Relaxed structures: Fd-3m MgAl2O4(100) on P3121 Te(10-10)

3 cells of MgAl2O4(100) on 4 of Te(10-10), with [011] along [0001]; the film is strained by +4.5% and +4.4% in the plane and −5.1% along its normal. The learned potential PET-MAD placed the film on the substrate, for up to three pairs of terminations. DFT then relaxed up to 6 Å on each side of the interface, with the rest of the substrate held and the rest of the film rigid, and the same atoms of each slab alone.

The strained slab of Fd-3m MgAl2O4(100) alone (54 Al, 27 Mg and 108 O atoms), relaxed in r2SCAN+rVV10:
189
Lattice="0 5.9503 0 -17.8663 0 0 0 0 32" pbc="T T F"
O -12.583 1.153 6.808
O -9.629 1.978 7.185
O -3.755 2.047 7.184
Al -11.086 1.281 7.508
O -6.64 0.598 7.599
Mg -14.19 0.92 7.638
O -15.467 5.428 7.611
O -0.865 4.395 7.742
Al -5.058 1.206 7.772
Mg -2.258 2.868 7.992
Al -17.087 4.927 7.982
Mg -8.091 1.966 8.2
O -17.551 0.37 9.076
O -11.036 0.473 9.179
O -16.516 3.699 9.162
O -5.253 4.172 9.344
Al -15.078 4.813 9.346
Al -1.18 5.314 9.347
Al -6.699 5.356 9.318
O -8.087 3.928 9.356
O -13.839 0.352 9.476
O -2.46 0.572 9.512
O -5.067 0.71 9.5
O -13.676 3.757 9.516
O -10.958 3.969 9.452
O -8.25 0.513 9.551
O -2.52 3.958 9.582
Al -12.373 5.072 9.633
Al -9.573 5.114 9.563
Al -3.865 5.272 9.757
Mg -17.021 2.062 10.164
Mg -11.055 2.227 10.353
Mg -5.105 2.475 10.436
O -15.261 5.096 11.213
O -0.946 5.157 11.223
Al -14.014 0.67 11.347
Al -8.066 3.685 11.336
O -6.848 5.221 11.284
Al -8.115 0.727 11.383
Al -2.2 0.782 11.376
O -15.317 2.117 11.367
O -12.711 2.141 11.443
O -9.378 2.201 11.416
O -6.812 2.235 11.401
O -0.862 2.204 11.356
Al -13.971 3.574 11.361
Al -2.182 3.691 11.4
O -9.37 5.149 11.382
O -12.694 5.171 11.428
O -3.454 2.247 11.466
O -3.499 5.227 11.514
Mg -17.025 5.146 12.205
Mg -11.031 5.161 12.416
Mg -5.226 5.187 12.403
O -14.05 0.911 13.244
O -8.094 0.911 13.244
O -2.139 0.911 13.244
O -14.042 3.472 13.245
O -8.086 3.472 13.245
O -2.131 3.472 13.245
O -17.027 0.911 13.331
O -11.072 0.911 13.331
O -5.116 0.911 13.331
Al -15.534 2.191 13.287
Al -12.557 2.192 13.287
Al -9.579 2.191 13.287
Al -6.602 2.192 13.287
Al -3.623 2.191 13.287
Al -0.646 2.192 13.287
O -17.02 3.473 13.33
O -11.064 3.473 13.33
O -5.109 3.473 13.33
Mg -14.046 5.167 14.244
Mg -8.09 5.167 14.244
Mg -2.135 5.167 14.244
Al -17.025 0.704 15.201
Al -11.069 0.704 15.201
Al -5.114 0.704 15.201
O -15.742 2.195 15.157
O -12.349 2.189 15.157
O -9.787 2.195 15.157
O -6.394 2.189 15.157
O -3.831 2.195 15.157
O -0.438 2.189 15.157
Al -17.023 3.679 15.2
Al -11.068 3.679 15.2
Al -5.112 3.679 15.2
O -15.742 5.17 15.243
O -12.35 5.165 15.243
O -9.787 5.17 15.243
O -6.394 5.165 15.243
O -3.832 5.17 15.243
O -0.439 5.165 15.243
Mg -14.047 2.192 16.157
Mg -8.091 2.192 16.157
Mg -2.136 2.192 16.157
O -17.02 0.497 17.07
O -11.064 0.497 17.07
O -5.109 0.497 17.07
O -17.027 3.886 17.07
O -11.072 3.886 17.07
O -5.117 3.886 17.07
Al -15.535 5.167 17.113
Al -12.556 5.166 17.113
Al -9.579 5.167 17.113
Al -6.601 5.166 17.113
Al -3.624 5.167 17.113
Al -0.646 5.166 17.113
O -14.042 0.497 17.156
O -8.087 0.497 17.156
O -2.131 0.497 17.156
O -14.049 3.886 17.157
O -8.094 3.886 17.157
O -2.138 3.886 17.157
Mg -17.024 2.192 18.07
Mg -11.068 2.192 18.07
Mg -5.113 2.192 18.07
Al -14.045 0.704 19.026
Al -8.09 0.704 19.026
Al -2.135 0.704 19.026
Al -14.047 3.679 19.027
Al -8.091 3.679 19.027
Al -2.136 3.679 19.027
O -15.327 5.164 18.983
O -12.764 5.17 18.983
O -9.372 5.164 18.983
O -6.809 5.17 18.983
O -3.416 5.164 18.983
O -0.854 5.17 18.983
O -15.328 2.19 19.069
O -12.765 2.194 19.069
O -9.372 2.19 19.069
O -6.809 2.194 19.069
O -3.417 2.19 19.069
O -0.854 2.194 19.069
Mg -17.027 5.108 19.969
Mg -11.072 5.108 19.969
Mg -5.116 5.108 19.969
O -16.938 0.89 20.887
O -14.059 0.909 20.882
O -10.983 0.89 20.887
O -8.104 0.909 20.882
O -5.027 0.89 20.887
O -2.148 0.909 20.882
Al -12.552 2.171 20.922
Al -6.597 2.171 20.922
Al -0.641 2.171 20.922
O -14.051 3.478 20.912
O -8.095 3.478 20.912
O -2.14 3.478 20.912
Al -15.505 2.212 20.969
Al -9.55 2.212 20.969
Al -3.595 2.212 20.969
O -17.027 3.441 21.033
O -11.071 3.441 21.033
O -5.116 3.441 21.033
Mg -14.205 5.185 21.903
Mg -8.25 5.185 21.903
Mg -2.295 5.185 21.903
Al -16.959 0.629 22.675
Al -11.004 0.629 22.675
Al -5.048 0.629 22.675
O -12.3 2.03 22.726
O -6.345 2.03 22.726
O -0.389 2.03 22.726
O -12.421 5.302 22.844
O -6.465 5.302 22.844
O -0.51 5.302 22.844
O -15.724 2.132 22.942
O -9.768 2.132 22.942
O -3.813 2.132 22.942
Al -17.097 3.587 22.974
Al -11.142 3.587 22.974
Al -5.186 3.587 22.974
O -15.906 5.091 22.98
O -9.951 5.091 22.98
O -3.995 5.091 22.98
Mg -13.674 2.103 24.128
Mg -7.719 2.103 24.128
Mg -1.763 2.103 24.128
Al -12.851 5.162 24.571
Al -6.896 5.162 24.571
Al -0.94 5.162 24.571
O -12.298 3.559 24.682
O -6.343 3.559 24.682
O -0.387 3.559 24.682
O -13.569 0.556 25.2
O -7.613 0.556 25.2
O -1.658 0.556 25.2
